Relaxed surfaces of Hf2NbIn (Fm-3m)

Miller indices refer to the conventional cell with roughly a = 6.9 Å. A slab's termination, or an adsorbate's site, needn't be the most stable one. Unless it was free, the lattice is the bulk crystal's, which may come from another functional.

A (110) slab (12 Hf, 6 In and 6 Nb atoms), relaxed in r2SCAN:
24
Lattice="4.879 0 0 0 6.9 0 0 0 27.1976" pbc="T T F"
In 0 3.45 7.355
Nb 0 0 7.525
Hf 2.44 1.673 7.634
Hf 2.44 5.227 7.634
Hf 0 1.699 9.855
Nb 2.44 3.45 9.889
Hf 0 5.201 9.855
In 2.44 0 10.076
In 0 3.45 12.311
Nb 0 0 12.353
Hf 2.44 1.731 12.425
Hf 2.44 5.169 12.425
Hf 0 1.719 14.773
Nb 2.44 3.45 14.844
Hf 0 5.181 14.773
In 2.44 0 14.887
In 0 3.45 17.122
Nb 0 0 17.309
Hf 2.44 1.751 17.342
Hf 2.44 5.149 17.342
Hf 0 1.777 19.564
Hf 0 5.123 19.564
Nb 2.44 3.45 19.673
In 2.44 0 19.843

A (331) slab (28 Hf, 14 In and 14 Nb atoms), relaxed in r2SCAN:
56
Lattice="9.7581 0 0 2.4395 10.6336 0 0 0 26.0808" pbc="T T F"
In 4.889 3.2 7.71
Hf 2.33 1.648 8.04
Hf 7.442 1.645 8.038
Nb 4.888 0.138 8.438
Nb 2.449 10.603 8.43
Hf 4.906 9.078 8.823
Hf 9.745 9.071 8.813
In 2.433 7.287 8.898
In 7.333 7.301 8.913
Hf 9.762 5.599 9.49
Hf 4.879 5.662 9.482
Nb 2.511 3.9 9.832
Nb 7.258 3.899 9.845
Hf 9.758 2.348 10.166
Hf 4.883 2.26 10.461
In 2.42 0.635 10.791
In 7.339 0.633 10.787
Hf 2.441 9.509 11.013
Hf 7.319 9.531 11.021
Nb 4.882 7.798 11.426
Nb 9.758 7.77 11.398
Hf 2.429 6.093 11.716
Hf 7.331 6.121 11.74
In 9.754 4.512 12.305
In 4.885 4.578 12.338
Hf 2.448 2.869 12.658
Hf 7.31 2.87 12.66
Nb 9.756 1.159 12.965
Nb 4.881 1.079 13.116
Hf 4.87 10.004 13.423
Hf 9.766 10.003 13.421
In 2.434 8.294 13.743
In 7.323 8.36 13.776
Hf 9.746 6.751 14.341
Hf 4.889 6.779 14.365
Nb 2.437 5.074 14.655
Nb 7.319 5.103 14.683
Hf 9.758 3.341 15.06
Hf 4.878 3.363 15.068
In 2.459 1.603 15.29
In 7.298 1.606 15.294
Hf 2.436 10.613 15.62
Hf 7.319 10.525 15.915
Nb 4.808 8.972 16.249
Nb 9.819 8.973 16.236
Hf 2.44 7.211 16.599
Hf 7.315 7.274 16.59
In 4.886 5.586 17.183
In 9.744 5.571 17.168
Hf 2.413 3.794 17.257
Hf 7.331 3.801 17.268
Nb 9.749 2.1 17.643
Nb 4.87 2.27 17.651
Hf 2.549 0.591 18.041
Hf 7.195 0.593 18.042
In 2.429 9.672 18.37

A (100) slab (10 Hf, 5 In and 5 Nb atoms), relaxed in r2SCAN with the first 8 atoms held:
20
Lattice="4.879 0 0 0 4.879 0 0 0 30.525" pbc="T T F"
Hf 2.44 0 12.675
Hf 0 2.44 12.675
Nb 0 0 14.4
In 2.44 2.44 14.4
Hf 2.44 0 16.125
Hf 0 2.44 16.125
In 0 0 17.85
Nb 2.44 2.44 17.85
In 2.44 2.44 7.447
Nb 0 0 7.538
Hf 2.44 0 9.193
Hf 0 2.44 9.193
In 0 0 10.929
Nb 2.44 2.44 11.017
Hf 2.44 0 19.573
Hf 0 2.44 19.573
In 2.44 2.44 21.254
Nb 0 0 21.43
Hf 2.44 0 22.925
Hf 0 2.44 22.925

A (111) slab (16 Hf, 8 In and 8 Nb atoms), relaxed in r2SCAN:
32
Lattice="4.879 0 0 0 8.4508 0 0 0 30.9349" pbc="T T F"
In 0 2.87 7.733
Hf 2.44 1.264 8.482
Hf 0 5.814 8.492
Nb 2.44 4.178 9.452
Nb 0 0.085 9.589
Hf 2.44 7.011 10.226
Hf 0 2.835 10.609
In 0 5.695 11.447
In 2.44 1.347 11.477
Hf 0 0.007 12.545
Hf 2.44 4.229 12.455
Nb 2.44 7.034 13.446
Nb 0 2.823 13.515
Hf 0 5.646 14.447
Hf 2.44 1.391 14.475
In 2.44 4.24 15.424
In 0 8.436 15.511
Hf 0 2.834 16.46
Hf 2.44 7.03 16.488
Nb 2.44 1.402 17.42
Nb 0 5.642 17.489
Hf 2.44 4.218 18.39
Hf 0 8.447 18.48
In 0 2.878 19.458
In 2.44 6.981 19.487
Hf 2.44 1.39 20.326
Hf 0 5.666 20.709
Nb 2.44 4.14 21.346
Nb 0 0.047 21.483
Hf 2.44 6.862 22.443
Hf 0 2.962 22.453
In 2.44 1.355 23.202
